Relaxed structures from a DFT study of Sb(SiMe3)3 adsorbed on bare Cu(111)

They can include metastable forms and reference structures, such as a clean host or a free molecule. Learned potentials proposed many of the starting structures, and made any amorphous part.

A slab (C9Cu108H27SbSi3), relaxed in r2SCAN+rVV10 with the first 54 atoms held:
148
Lattice="13.0813 0 0 -6.5407 11.3288 0 0 0 30" pbc="T T F"
Cu 2.907 0 5
Cu 7.267 0 5
Cu 11.628 0 5
Cu 0.727 1.259 5
Cu 5.087 1.259 5
Cu 9.448 1.259 5
Cu -1.454 2.518 5
Cu 2.907 2.518 5
Cu 7.267 2.518 5
Cu 0.727 3.776 5
Cu 5.087 3.776 5
Cu 9.448 3.776 5
Cu -1.454 5.035 5
Cu 2.907 5.035 5
Cu 7.267 5.035 5
Cu -3.634 6.294 5
Cu 0.727 6.294 5
Cu 5.087 6.294 5
Cu -1.454 7.553 5
Cu 2.907 7.553 5
Cu 7.267 7.553 5
Cu -3.634 8.811 5
Cu 0.727 8.811 5
Cu 5.087 8.811 5
Cu -5.814 10.07 5
Cu -1.454 10.07 5
Cu 2.907 10.07 5
Cu 1.454 0 7.056
Cu 5.814 0 7.056
Cu 10.174 0 7.056
Cu -0.727 1.259 7.056
Cu 3.634 1.259 7.056
Cu 7.994 1.259 7.056
Cu 1.454 2.518 7.056
Cu 5.814 2.518 7.056
Cu 10.174 2.518 7.056
Cu -0.727 3.776 7.056
Cu 3.634 3.776 7.056
Cu 7.994 3.776 7.056
Cu -2.907 5.035 7.056
Cu 1.454 5.035 7.056
Cu 5.814 5.035 7.056
Cu -0.727 6.294 7.056
Cu 3.634 6.294 7.056
Cu 7.994 6.294 7.056
Cu -2.907 7.553 7.056
Cu 1.454 7.553 7.056
Cu 5.814 7.553 7.056
Cu -5.087 8.811 7.056
Cu -0.727 8.811 7.056
Cu 3.634 8.811 7.056
Cu -2.907 10.07 7.056
Cu 1.454 10.07 7.056
Cu 5.814 10.07 7.056
Cu 2.175 1.247 9.095
Cu 6.534 1.242 9.094
Cu 10.895 1.261 9.117
Cu -0.022 2.507 9.115
Cu 4.354 2.501 9.096
Cu 8.723 2.515 9.116
Cu 2.174 3.762 9.095
Cu 6.532 3.762 9.094
Cu 10.894 3.764 9.107
Cu -0.022 5.016 9.117
Cu 4.355 5.022 9.095
Cu 8.725 5.012 9.117
Cu -2.182 6.267 9.115
Cu 2.174 6.278 9.095
Cu 6.535 6.283 9.096
Cu -0.007 7.541 9.094
Cu 4.352 7.54 9.092
Cu 8.715 7.541 9.095
Cu -2.19 8.8 9.095
Cu 2.171 8.797 9.094
Cu 6.531 8.801 9.095
Cu -4.366 10.058 9.096
Cu -0.009 10.058 9.095
Cu 4.349 10.058 9.094
Cu -2.187 11.315 9.099
Cu 2.171 11.316 9.096
Cu 6.534 11.314 9.093
Cu 0.725 1.235 11.125
Cu 5.076 1.237 11.139
Cu 9.424 1.227 11.133
Cu 2.902 2.496 11.139
Cu 7.248 2.493 11.125
Cu 0.734 3.753 11.13
Cu 5.071 3.754 11.13
Cu 2.903 5.015 11.132
Cu 7.25 5.017 11.119
Cu 0.72 6.28 11.12
Cu 5.072 6.278 11.13
Cu 9.431 6.293 11.13
Cu -1.464 7.544 11.127
Cu 2.899 7.537 11.131
Cu 7.255 7.541 11.132
Cu -3.645 8.799 11.14
Cu 0.716 8.799 11.131
Cu 5.075 8.789 11.13
Cu 2.89 10.047 11.133
Cu 7.262 10.048 11.13
Cu -1.464 10.052 11.14
Cu -3.642 11.31 11.139
Cu 0.712 11.306 11.141
Cu 5.078 11.304 11.118
Cu 11.619 2.501 11.206
Cu 9.438 3.755 11.206
Cu -1.466 5.018 11.207
H 6.909 4.627 13.355
H 0.564 6.783 13.371
H 5.591 11.198 13.364
H 7.827 1.681 13.746
H 1.138 2.143 13.739
Sb 10.891 3.759 13.656
H -2.451 7.45 13.741
H 10.504 0.054 14.028
H 1.209 5.27 14.018
H 7.878 5.947 14.025
C 11.567 0.121 14.27
C 7.404 4.992 14.264
C 0.627 6.159 14.271
C 7.913 1.992 14.793
C 0.83 2.065 14.787
C -2.227 7.224 14.789
Si -1.011 1.788 14.943
Si 8.594 3.724 14.943
Si -1.07 5.766 14.944
H 6.618 5.177 15.005
H 1.185 6.73 15.021
H 5.255 10.68 15.016
H 1.367 1.217 15.223
H 6.91 1.954 15.23
H -1.757 8.113 15.223
H 8.536 1.259 15.31
H 1.153 2.973 15.301
H -3.174 7.053 15.306
C 11.581 1.782 16.755
C 8.831 4.158 16.754
C -0.819 5.348 16.757
H 10.536 1.498 16.886
H -0.051 4.584 16.889
H 9.111 5.205 16.881
H 12.19 1.014 17.245
H 7.861 4.019 17.243
H -0.458 6.26 17.245
H -1.326 2.724 17.271
H 9.558 3.537 17.273
H -1.722 5.029 17.275

A slab (C9Cu108H27SbSi3), relaxed in r2SCAN+rVV10 with the first 54 atoms held:
148
Lattice="13.0813 0 0 -6.5407 11.3288 0 0 0 30" pbc="T T F"
Cu 2.907 0 5
Cu 7.267 0 5
Cu 11.628 0 5
Cu 0.727 1.259 5
Cu 5.087 1.259 5
Cu 9.448 1.259 5
Cu -1.454 2.518 5
Cu 2.907 2.518 5
Cu 7.267 2.518 5
Cu 0.727 3.776 5
Cu 5.087 3.776 5
Cu 9.448 3.776 5
Cu -1.454 5.035 5
Cu 2.907 5.035 5
Cu 7.267 5.035 5
Cu -3.634 6.294 5
Cu 0.727 6.294 5
Cu 5.087 6.294 5
Cu -1.454 7.553 5
Cu 2.907 7.553 5
Cu 7.267 7.553 5
Cu -3.634 8.811 5
Cu 0.727 8.811 5
Cu 5.087 8.811 5
Cu -5.814 10.07 5
Cu -1.454 10.07 5
Cu 2.907 10.07 5
Cu 1.454 0 7.056
Cu 5.814 0 7.056
Cu 10.174 0 7.056
Cu -0.727 1.259 7.056
Cu 3.634 1.259 7.056
Cu 7.994 1.259 7.056
Cu 1.454 2.518 7.056
Cu 5.814 2.518 7.056
Cu 10.174 2.518 7.056
Cu -0.727 3.776 7.056
Cu 3.634 3.776 7.056
Cu 7.994 3.776 7.056
Cu -2.907 5.035 7.056
Cu 1.454 5.035 7.056
Cu 5.814 5.035 7.056
Cu -0.727 6.294 7.056
Cu 3.634 6.294 7.056
Cu 7.994 6.294 7.056
Cu -2.907 7.553 7.056
Cu 1.454 7.553 7.056
Cu 5.814 7.553 7.056
Cu -5.087 8.811 7.056
Cu -0.727 8.811 7.056
Cu 3.634 8.811 7.056
Cu -2.907 10.07 7.056
Cu 1.454 10.07 7.056
Cu 5.814 10.07 7.056
Cu 2.173 1.248 9.095
Cu 6.535 1.244 9.094
Cu 10.899 1.259 9.115
Cu -0.022 2.51 9.118
Cu 4.356 2.505 9.095
Cu 8.724 2.512 9.116
Cu 2.174 3.766 9.094
Cu 6.531 3.764 9.095
Cu 10.894 3.764 9.108
Cu -0.022 5.022 9.115
Cu 4.352 5.025 9.098
Cu 8.721 5.011 9.114
Cu -2.186 6.266 9.117
Cu 2.173 6.28 9.097
Cu 6.532 6.283 9.097
Cu -0.006 7.541 9.096
Cu 4.352 7.54 9.101
Cu 8.711 7.54 9.094
Cu -2.19 8.797 9.095
Cu 2.174 8.796 9.097
Cu 6.529 8.798 9.098
Cu -4.371 10.059 9.095
Cu -0.009 10.053 9.094
Cu 4.351 10.057 9.096
Cu -2.188 11.315 9.092
Cu 2.173 11.313 9.094
Cu 6.532 11.314 9.095
Cu 0.718 1.235 11.12
Cu 5.072 1.237 11.13
Cu 9.433 1.222 11.126
Cu 2.903 2.501 11.128
Cu 7.248 2.5 11.119
Cu 0.733 3.764 11.125
Cu 5.071 3.761 11.134
Cu 2.901 5.021 11.14
Cu 7.248 5.02 11.132
Cu 0.722 6.28 11.136
Cu 5.075 6.277 11.142
Cu 9.421 6.287 11.125
Cu -1.461 7.539 11.121
Cu 2.895 7.534 11.144
Cu 7.25 7.538 11.139
Cu -3.65 8.798 11.129
Cu 0.721 8.796 11.135
Cu 5.073 8.793 11.142
Cu 2.895 10.045 11.14
Cu 7.255 10.046 11.134
Cu -1.463 10.055 11.132
Cu -3.641 11.307 11.131
Cu 0.713 11.302 11.129
Cu 5.076 11.303 11.132
Cu 11.612 2.5 11.209
Cu 9.436 3.761 11.2
Cu -1.463 5.015 11.208
H 1.179 1.501 13.347
H 7.267 1.948 13.349
H -1.893 7.794 13.361
Sb 10.902 3.744 13.675
H 8.414 6.479 13.74
H 9.797 0.224 13.752
H 1.416 4.56 13.768
H 7.171 3.572 14.042
H -0.159 0.597 14.07
H -0.451 7.063 14.076
C 0.622 1.332 14.277
C 7.406 2.529 14.268
C -1.475 7.378 14.287
C 9.676 0.513 14.801
C 1.226 4.304 14.815
C 8.717 6.426 14.791
H 1.325 0.893 14.994
H 6.672 2.163 14.994
Si 9.123 2.29 14.96
Si -0.035 2.935 14.969
Si -2.551 6.01 14.96
H -1.44 8.195 15.017
H 2.177 3.977 15.249
H 8.521 7.406 15.238
H 2.379 11.181 15.237
H 10.623 0.328 15.312
H 0.913 5.214 15.331
H 8.078 5.692 15.287
C -0.415 2.609 16.777
C 9.025 2.772 16.771
C -2.099 5.838 16.774
H 12.018 1.74 16.899
H 8.591 3.765 16.898
H -1.024 5.712 16.908
H 8.349 2.058 17.254
H 0.536 2.376 17.267
H 9.977 2.737 17.298
H -0.861 3.453 17.3
H -2.612 5.029 17.29
H -2.379 6.778 17.262

A slab (C9Cu108H27SbSi3), relaxed in r2SCAN+rVV10 with the first 54 atoms held:
148
Lattice="13.0813 0 0 -6.5407 11.3288 0 0 0 30" pbc="T T F"
Cu 2.907 0 5
Cu 7.267 0 5
Cu 11.628 0 5
Cu 0.727 1.259 5
Cu 5.087 1.259 5
Cu 9.448 1.259 5
Cu -1.454 2.518 5
Cu 2.907 2.518 5
Cu 7.267 2.518 5
Cu 0.727 3.776 5
Cu 5.087 3.776 5
Cu 9.448 3.776 5
Cu -1.454 5.035 5
Cu 2.907 5.035 5
Cu 7.267 5.035 5
Cu -3.634 6.294 5
Cu 0.727 6.294 5
Cu 5.087 6.294 5
Cu -1.454 7.553 5
Cu 2.907 7.553 5
Cu 7.267 7.553 5
Cu -3.634 8.811 5
Cu 0.727 8.811 5
Cu 5.087 8.811 5
Cu -5.814 10.07 5
Cu -1.454 10.07 5
Cu 2.907 10.07 5
Cu 1.454 0 7.056
Cu 5.814 0 7.056
Cu 10.174 0 7.056
Cu -0.727 1.259 7.056
Cu 3.634 1.259 7.056
Cu 7.994 1.259 7.056
Cu 1.454 2.518 7.056
Cu 5.814 2.518 7.056
Cu 10.174 2.518 7.056
Cu -0.727 3.776 7.056
Cu 3.634 3.776 7.056
Cu 7.994 3.776 7.056
Cu -2.907 5.035 7.056
Cu 1.454 5.035 7.056
Cu 5.814 5.035 7.056
Cu -0.727 6.294 7.056
Cu 3.634 6.294 7.056
Cu 7.994 6.294 7.056
Cu -2.907 7.553 7.056
Cu 1.454 7.553 7.056
Cu 5.814 7.553 7.056
Cu -5.087 8.811 7.056
Cu -0.727 8.811 7.056
Cu 3.634 8.811 7.056
Cu -2.907 10.07 7.056
Cu 1.454 10.07 7.056
Cu 5.814 10.07 7.056
Cu 2.172 1.245 9.096
Cu 6.531 1.248 9.094
Cu 10.891 1.246 9.095
Cu -0.01 2.503 9.093
Cu 4.356 2.505 9.095
Cu 8.715 2.502 9.095
Cu -2.179 3.779 9.122
Cu 2.174 3.764 9.093
Cu 6.533 3.759 9.094
Cu -0.013 5.03 9.116
Cu 4.354 5.023 9.096
Cu 8.714 5.019 9.092
Cu -2.178 6.28 9.116
Cu 2.155 6.28 9.119
Cu 6.532 6.281 9.096
Cu -0.013 7.531 9.116
Cu 4.353 7.538 9.096
Cu 8.713 7.542 9.094
Cu -2.179 8.781 9.12
Cu 2.175 8.799 9.094
Cu 6.532 8.801 9.096
Cu -4.367 10.058 9.096
Cu -0.008 10.058 9.093
Cu 4.356 10.057 9.095
Cu -2.189 11.315 9.095
Cu 2.173 11.316 9.096
Cu 6.53 11.314 9.095
Cu 0.716 1.227 11.123
Cu 5.079 1.24 11.139
Cu 9.437 1.241 11.14
Cu 2.907 2.492 11.122
Cu 7.256 2.499 11.139
Cu 11.613 2.494 11.133
Cu 0.725 3.743 11.109
Cu 5.076 3.756 11.139
Cu 9.432 3.752 11.132
Cu 2.902 5.014 11.132
Cu 7.246 5.009 11.12
Cu 5.075 6.275 11.139
Cu 9.419 6.276 11.11
Cu 2.901 7.534 11.133
Cu 7.244 7.54 11.124
Cu -3.647 8.798 11.132
Cu 0.724 8.806 11.112
Cu 5.074 8.794 11.139
Cu -1.466 10.057 11.131
Cu 2.906 10.059 11.125
Cu 7.256 10.05 11.139
Cu -3.644 11.309 11.138
Cu 0.717 11.322 11.122
Cu 5.076 11.311 11.139
Cu -1.464 5.017 11.219
Cu 0.716 6.276 11.21
Cu -1.464 7.533 11.215
H 1.343 2.892 13.316
H 8.33 6.112 13.312
H 1.073 9.773 13.322
Sb -0.788 6.25 13.694
H 9.91 3.421 13.768
H 2.854 5.623 13.767
H -2.047 9.723 13.761
H -0.17 2.572 14.164
H -4.276 7.572 14.181
H 2.097 8.603 14.155
C 0.844 2.957 14.29
C 8.629 6.5 14.293
C 1.265 9.297 14.291
C 9.895 3.736 14.817
C 2.592 5.444 14.816
C -1.764 9.586 14.81
H 1.383 2.29 14.972
Si 0.892 4.689 14.98
Si -2.982 5.585 14.983
H 7.777 6.361 14.967
Si -0.265 8.484 14.979
H 1.587 10.088 14.979
H 8.93 3.434 15.236
H 3.34 4.758 15.227
H -1.539 10.576 15.221
H 10.681 3.186 15.342
H 2.673 6.394 15.348
H -2.63 9.186 15.342
C 0.431 4.539 16.793
C -2.882 6.056 16.797
C 0.087 8.163 16.794
H -0.498 3.98 16.922
H -2.9 7.14 16.928
H 1.034 7.638 16.93
H 1.227 3.963 17.277
H 0.341 5.489 17.315
H -2.016 5.655 17.32
H 9.301 5.656 17.279
H -0.695 7.614 17.315
H 0.187 9.142 17.276

A slab (C9Cu108H27SbSi3), relaxed in rev-vdW-DF2 with the first 54 atoms held:
148
Lattice="13.2553 0 0 -6.6277 11.4794 0 0 0 30.399" pbc="T T F"
Cu 2.946 0 5.066
Cu 7.364 0 5.066
Cu 11.783 0 5.066
Cu 0.737 1.276 5.066
Cu 5.155 1.276 5.066
Cu 9.574 1.276 5.066
Cu -1.473 2.551 5.066
Cu 2.946 2.551 5.066
Cu 7.364 2.551 5.066
Cu 0.737 3.826 5.066
Cu 5.155 3.826 5.066
Cu 9.574 3.826 5.066
Cu -1.473 5.102 5.066
Cu 2.946 5.102 5.066
Cu 7.364 5.102 5.066
Cu -3.682 6.378 5.066
Cu 0.737 6.378 5.066
Cu 5.155 6.378 5.066
Cu -1.473 7.654 5.066
Cu 2.946 7.654 5.066
Cu 7.364 7.654 5.066
Cu -3.682 8.928 5.066
Cu 0.737 8.928 5.066
Cu 5.155 8.928 5.066
Cu -5.891 10.204 5.066
Cu -1.473 10.204 5.066
Cu 2.946 10.204 5.066
Cu 1.473 0 7.15
Cu 5.891 0 7.15
Cu 10.309 0 7.15
Cu -0.737 1.276 7.15
Cu 3.682 1.276 7.15
Cu 8.1 1.276 7.15
Cu 1.473 2.551 7.15
Cu 5.891 2.551 7.15
Cu 10.309 2.551 7.15
Cu -0.737 3.826 7.15
Cu 3.682 3.826 7.15
Cu 8.1 3.826 7.15
Cu -2.946 5.102 7.15
Cu 1.473 5.102 7.15
Cu 5.891 5.102 7.15
Cu -0.737 6.378 7.15
Cu 3.682 6.378 7.15
Cu 8.1 6.378 7.15
Cu -2.946 7.654 7.15
Cu 1.473 7.654 7.15
Cu 5.891 7.654 7.15
Cu -5.155 8.928 7.15
Cu -0.737 8.928 7.15
Cu 3.682 8.928 7.15
Cu -2.946 10.204 7.15
Cu 1.473 10.204 7.15
Cu 5.891 10.204 7.15
Cu 2.201 1.26 9.214
Cu 6.618 1.254 9.213
Cu 11.037 1.274 9.235
Cu -0.026 2.537 9.234
Cu 4.409 2.53 9.216
Cu 8.838 2.544 9.235
Cu 2.2 3.808 9.214
Cu 6.615 3.808 9.21
Cu 11.036 3.809 9.229
Cu -0.024 5.079 9.233
Cu 4.409 5.085 9.215
Cu 8.839 5.073 9.235
Cu -2.216 6.346 9.233
Cu 2.2 6.358 9.214
Cu 6.619 6.362 9.214
Cu -0.01 7.638 9.211
Cu 4.407 7.636 9.213
Cu 8.827 7.637 9.214
Cu -2.222 8.912 9.214
Cu 2.198 8.91 9.215
Cu 6.616 8.912 9.215
Cu -4.426 10.187 9.216
Cu -0.012 10.187 9.216
Cu 4.405 10.186 9.212
Cu -2.219 11.461 9.219
Cu 2.198 11.461 9.215
Cu 6.619 11.46 9.21
Cu 0.729 1.247 11.271
Cu 5.14 1.247 11.289
Cu 9.548 1.236 11.284
Cu 2.935 2.523 11.288
Cu 7.342 2.518 11.269
Cu 0.736 3.798 11.281
Cu 5.134 3.797 11.278
Cu 2.935 5.075 11.286
Cu 7.344 5.077 11.261
Cu 0.725 6.354 11.262
Cu 5.136 6.353 11.282
Cu 9.552 6.365 11.281
Cu -1.49 7.635 11.272
Cu 2.932 7.628 11.283
Cu 7.347 7.632 11.285
Cu -3.698 8.907 11.289
Cu 0.721 8.907 11.28
Cu 5.138 8.899 11.281
Cu -1.488 10.177 11.29
Cu 2.926 10.174 11.286
Cu 7.353 10.175 11.279
Cu 0.718 11.449 11.29
Cu 5.14 11.448 11.26
Cu -3.696 11.453 11.289
Cu 11.767 2.528 11.357
Cu 9.562 3.797 11.359
Cu -1.49 5.076 11.351
H 12.416 0.019 13.527
H 7.055 4.412 13.52
H 0.277 6.877 13.538
H 8.087 1.44 13.943
H 1.21 2.398 13.945
Sb 10.998 3.765 13.899
H -2.814 7.448 13.948
H 1.064 5.552 14.431
H 7.788 5.749 14.441
H 4.255 11.47 14.431
C 11.963 0.18 14.521
C 7.413 4.718 14.519
C 0.363 6.395 14.528
C 8.143 1.74 15.003
C 0.919 2.303 15.005
C -2.584 7.247 15.007
Si -0.904 1.888 15.191
Si 8.695 3.526 15.191
H 6.538 4.72 15.192
Si -1.312 5.876 15.193
H 0.807 7.136 15.215
H 5.763 10.902 15.2
H 1.526 1.493 15.444
H 7.136 1.619 15.436
H -2.185 8.179 15.444
H 8.822 1.043 15.518
H 1.182 3.242 15.515
H -3.527 7.005 15.521
C 11.898 1.84 17.023
C 8.876 3.941 17.023
C -1.048 5.506 17.025
H 10.872 1.478 17.177
H -0.22 4.799 17.181
H 9.078 5.011 17.179
H 12.578 1.113 17.501
H -1.239 2.8 17.537
H 9.647 3.357 17.539
H 7.906 3.717 17.499
H -1.94 5.126 17.537
H -0.761 6.457 17.506

A slab (C9Cu108H27SbSi3), relaxed in vdW-DF2 with the first 54 atoms held:
148
Lattice="13.7917 0 0 -6.8958 11.9439 0 0 0 31.629" pbc="T T F"
Cu 3.065 0 5.271
Cu 7.662 0 5.271
Cu 12.259 0 5.271
Cu 0.766 1.327 5.271
Cu 5.363 1.327 5.271
Cu 9.961 1.327 5.271
Cu -1.533 2.655 5.271
Cu 3.065 2.655 5.271
Cu 7.662 2.655 5.271
Cu 0.767 3.981 5.271
Cu 5.363 3.981 5.271
Cu 9.961 3.981 5.271
Cu -1.533 5.308 5.271
Cu 3.065 5.308 5.271
Cu 7.662 5.308 5.271
Cu -3.831 6.636 5.271
Cu 0.766 6.636 5.271
Cu 5.363 6.636 5.271
Cu -1.533 7.963 5.271
Cu 3.065 7.963 5.271
Cu 7.662 7.963 5.271
Cu -3.831 9.289 5.271
Cu 0.767 9.289 5.271
Cu 5.363 9.289 5.271
Cu -6.13 10.617 5.271
Cu -1.533 10.617 5.271
Cu 3.065 10.617 5.271
Cu 1.533 0 7.439
Cu 6.13 0 7.439
Cu 10.726 0 7.439
Cu -0.766 1.327 7.439
Cu 3.831 1.327 7.439
Cu 8.428 1.327 7.439
Cu 1.533 2.655 7.439
Cu 6.13 2.655 7.439
Cu 10.726 2.655 7.439
Cu -0.766 3.981 7.439
Cu 3.831 3.981 7.439
Cu 8.428 3.981 7.439
Cu -3.065 5.308 7.439
Cu 1.533 5.308 7.439
Cu 6.13 5.308 7.439
Cu -0.767 6.636 7.439
Cu 3.831 6.636 7.439
Cu 8.428 6.636 7.439
Cu -3.065 7.963 7.439
Cu 1.533 7.963 7.439
Cu 6.13 7.963 7.439
Cu -5.363 9.289 7.439
Cu -0.767 9.289 7.439
Cu 3.831 9.289 7.439
Cu -3.065 10.617 7.439
Cu 1.533 10.617 7.439
Cu 6.13 10.617 7.439
Cu 2.286 1.299 9.586
Cu 6.879 1.297 9.591
Cu 11.471 1.3 9.579
Cu -0.018 2.628 9.583
Cu 4.581 2.625 9.591
Cu 9.18 2.624 9.582
Cu 6.878 3.949 9.586
Cu 2.282 3.954 9.582
Cu 11.487 3.978 9.629
Cu -0.043 5.276 9.625
Cu 4.584 5.279 9.588
Cu 9.18 5.278 9.582
Cu -2.299 6.586 9.626
Cu 2.283 6.603 9.58
Cu 6.88 6.607 9.583
Cu -0.018 7.933 9.583
Cu 4.583 7.933 9.587
Cu 9.182 7.937 9.579
Cu -2.315 9.261 9.583
Cu 2.281 9.261 9.585
Cu 6.879 9.264 9.586
Cu -4.614 10.591 9.588
Cu -0.018 10.59 9.587
Cu 4.577 10.586 9.586
Cu -2.315 11.915 9.591
Cu 2.279 11.913 9.588
Cu 6.879 11.916 9.584
Cu 0.747 1.278 11.737
Cu 9.931 1.282 11.742
Cu 12.237 2.597 11.715
Cu 0.755 3.927 11.734
Cu 9.918 3.93 11.735
Cu 3.044 5.262 11.741
Cu 7.629 5.263 11.736
Cu 0.75 6.601 11.716
Cu 9.924 6.596 11.714
Cu -1.555 7.937 11.737
Cu 3.047 7.923 11.734
Cu 7.63 7.924 11.732
Cu -3.855 9.252 11.741
Cu 0.743 9.254 11.739
Cu 5.338 11.892 11.733
Cu 5.339 1.283 11.754
Cu 3.045 2.609 11.751
Cu 7.633 2.608 11.753
Cu 5.339 3.938 11.755
Cu 5.338 6.59 11.752
Cu 5.338 9.247 11.751
Cu -1.558 10.578 11.753
Cu 3.038 10.574 11.754
Cu 7.638 10.575 11.752
Cu -3.856 11.9 11.755
Cu 0.741 11.9 11.757
Cu -1.558 5.264 12.011
H 12.352 1.391 14.299
H 8.814 7.047 14.291
H 1.697 7.312 14.3
H 1.383 2.899 14.676
H 8.726 3.848 14.69
H -1.029 8.984 14.7
Sb -1.564 5.251 14.84
C 12.162 1.527 15.366
C 1.681 7.073 15.366
C 9.027 7.153 15.357
H 11.079 1.609 15.503
H 2.158 6.097 15.495
H -4.156 8.053 15.487
C 1.153 2.883 15.745
C 8.824 4.066 15.757
C -0.893 8.788 15.767
H 12.5 0.62 15.881
H 8.072 7.313 15.872
H 2.294 7.821 15.882
Si -0.711 3.029 16.064
Si 9.876 5.615 16.065
Si -0.076 7.103 16.072
H 1.528 1.937 16.151
H 9.25 3.184 16.244
H 1.71 3.696 16.22
H 7.815 4.217 16.159
H -1.872 8.857 16.249
H -0.261 9.586 16.173
C -1.032 3.071 17.939
C 10.076 5.884 17.938
C 0.059 6.793 17.945
H 11.691 3.039 18.162
H 0.63 5.886 18.158
H -3.21 6.829 18.153
H -0.575 2.181 18.388
H -0.607 3.948 18.429
H 10.627 5.083 18.431
H 9.079 5.934 18.39
H -0.909 6.71 18.439
H 0.598 7.634 18.398

The free adsorbate (C9H27SbSi3), relaxed in rev-vdW-DF2:
40
C9H27SbSi3
Sb 0.319 1.356 0.629
C 3.147 -0.886 1.213
Si 2.251 -0.126 -0.265
C 3.446 1.019 -1.171
C 1.755 -1.511 -1.447
H 3.457 -0.114 1.932
H 4.052 -1.416 0.874
H 2.516 -1.611 1.748
H 2.966 1.5 -2.036
H 4.316 0.451 -1.541
H 3.815 1.815 -0.508
H 1.304 -1.119 -2.37
H 1.042 -2.212 -0.992
H 2.655 -2.082 -1.734
C -0.104 -0.429 3.754
Si -0.889 -0.456 2.039
C -0.795 -2.221 1.377
C -2.706 0.032 2.198
H -0.606 -1.153 4.417
H 0.963 -0.693 3.714
H -0.185 0.567 4.214
H -1.221 -2.311 0.368
H 0.24 -2.59 1.344
H -1.364 -2.889 2.045
H -3.219 -0.647 2.899
H -2.812 1.057 2.582
H -3.232 -0.023 1.234
C -2.629 2.449 -1.173
Si -1.206 1.244 -1.466
C -0.21 1.837 -2.956
C -1.942 -0.447 -1.868
H -2.257 3.468 -0.993
H -3.293 2.479 -2.052
H -3.234 2.155 -0.303
H -0.865 1.926 -3.838
H 0.241 2.823 -2.769
H 0.601 1.14 -3.212
H -2.545 -0.37 -2.788
H -2.605 -0.804 -1.066
H -1.168 -1.209 -2.035

The free adsorbate (C9H27SbSi3), relaxed in vdW-DF2:
40
C9H27SbSi3
Sb 0.33 1.403 0.651
C 3.19 -0.904 1.219
Si 2.292 -0.121 -0.267
C 3.504 1.018 -1.19
C 1.773 -1.512 -1.459
H 3.508 -0.145 1.938
H 4.082 -1.442 0.882
H 2.552 -1.617 1.747
H 3.026 1.494 -2.05
H 4.363 0.447 -1.558
H 3.88 1.811 -0.538
H 1.32 -1.115 -2.371
H 1.061 -2.203 -1.002
H 2.657 -2.088 -1.754
C -0.117 -0.448 3.81
Si -0.903 -0.457 2.078
C -0.796 -2.231 1.396
C -2.739 0.022 2.23
H -0.617 -1.173 4.462
H 0.943 -0.714 3.768
H -0.195 0.536 4.278
H -1.216 -2.314 0.391
H 0.235 -2.59 1.36
H -1.358 -2.907 2.05
H -3.253 -0.658 2.918
H -2.856 1.038 2.615
H -3.252 -0.031 1.266
C -2.671 2.477 -1.208
Si -1.226 1.273 -1.489
C -0.221 1.855 -2.998
C -1.96 -0.441 -1.877
H -2.313 3.495 -1.031
H -3.329 2.498 -2.083
H -3.273 2.182 -0.344
H -0.868 1.932 -3.878
H 0.226 2.838 -2.824
H 0.586 1.16 -3.239
H -2.561 -0.38 -2.792
H -2.615 -0.79 -1.076
H -1.187 -1.195 -2.034
